Relaxed structures from a DFT study of a free-standing 1.07 nm diameter [001] nanowire of NiSi (Pnma); 42 atoms per repeat

They can include metastable forms, forms that only their symmetry keeps from distorting, and reference structures, such as a clean host or a free molecule. Many lattices were held, and may come from another functional.

A wire (21 Ni and 21 Si atoms), relaxed in PBEsol:
42
Lattice="5.5713 0 0 0 21.8 0 0 -10.9 18.8793" pbc="T F F"
Si 2.867 5.556 4.226
Ni 4.071 3.616 5.104
Ni 1.288 6.959 5.084
Ni 1.263 4.427 5.428
Ni 4.683 6.099 5.437
Si 2.392 2.398 5.953
Si 3.142 7.667 5.969
Si 5.528 8.361 6.226
Si 0.098 2.809 6.593
Si 3.207 4.832 6.671
Si 0.64 5.956 7.073
Ni 3.836 9.088 7.552
Ni 3.755 2.864 7.811
Ni 1.603 1.57 7.87
Ni 4.029 6.476 7.888
Ni 1.786 7.767 7.866
Ni 1.559 4.125 8.031
Si 4.989 4.537 8.847
Si 5.337 8.158 8.832
Si 5.234 1.541 8.88
Si 2.302 6.052 9.366
Si 2.483 2.694 9.62
Si 2.766 8.956 9.555
Ni 4.533 6.34 10.271
Ni 1.083 4.407 10.458
Ni 1.103 7.67 10.513
Ni 4.505 2.952 10.559
Ni 1 1.568 10.684
Ni 4.589 8.921 10.838
Si 3.313 4.761 11.336
Si 3.014 7.574 11.676
Si 0.381 5.967 11.992
Si 2.722 2.309 12.136
Si 0.367 2.877 12.33
Si 0.427 8.667 12.589
Ni 1.82 4.438 12.979
Ni 3.905 6.074 13.142
Ni 4.142 3.663 13.233
Ni 3.889 8.612 13.393
Ni 1.665 7.009 13.498
Si 0.119 5.148 14.313
Si 5.223 7.436 14.647

A wire (21 Ni and 21 Si atoms), relaxed in r2SCAN:
42
Lattice="5.5713 0 0 0 21.8 0 0 -10.9 18.8793" pbc="T F F"
Si 2.885 5.545 4.211
Ni 4.082 3.586 5.085
Ni 1.351 6.988 5.131
Ni 1.294 4.411 5.409
Ni 4.705 6.11 5.403
Si 2.403 2.396 5.977
Si 3.224 7.71 5.968
Si 5.55 8.353 6.284
Si 0.118 2.791 6.588
Si 3.235 4.824 6.629
Si 0.649 5.927 7.041
Ni 3.869 9.049 7.669
Ni 3.781 2.871 7.822
Ni 1.82 7.722 7.806
Ni 1.618 1.572 7.895
Ni 4.059 6.445 7.874
Ni 1.6 4.134 8.01
Si 5.039 4.525 8.819
Si 5.419 8.092 8.847
Si 5.215 1.504 8.851
Si 2.328 6.06 9.374
Si 2.5 2.726 9.631
Si 2.626 8.927 9.567
Ni 4.508 6.286 10.262
Ni 1.101 4.447 10.462
Ni 1.039 1.468 10.568
Ni 4.531 2.985 10.561
Ni 1.06 7.594 10.623
Ni 4.534 8.948 10.724
Si 3.238 4.828 11.444
Si 3.065 7.556 11.652
Si 2.821 2.417 12.125
Si 0.159 5.821 12.078
Si 0.442 2.603 12.284
Si 0.277 8.754 12.534
Ni 1.669 4.354 13.016
Ni 4.441 3.803 13.124
Ni 3.759 6.116 13.325
Ni 1.523 7.068 13.315
Ni 3.795 8.677 13.376
Si 0.137 5.328 14.469
Si 5.189 7.581 14.633
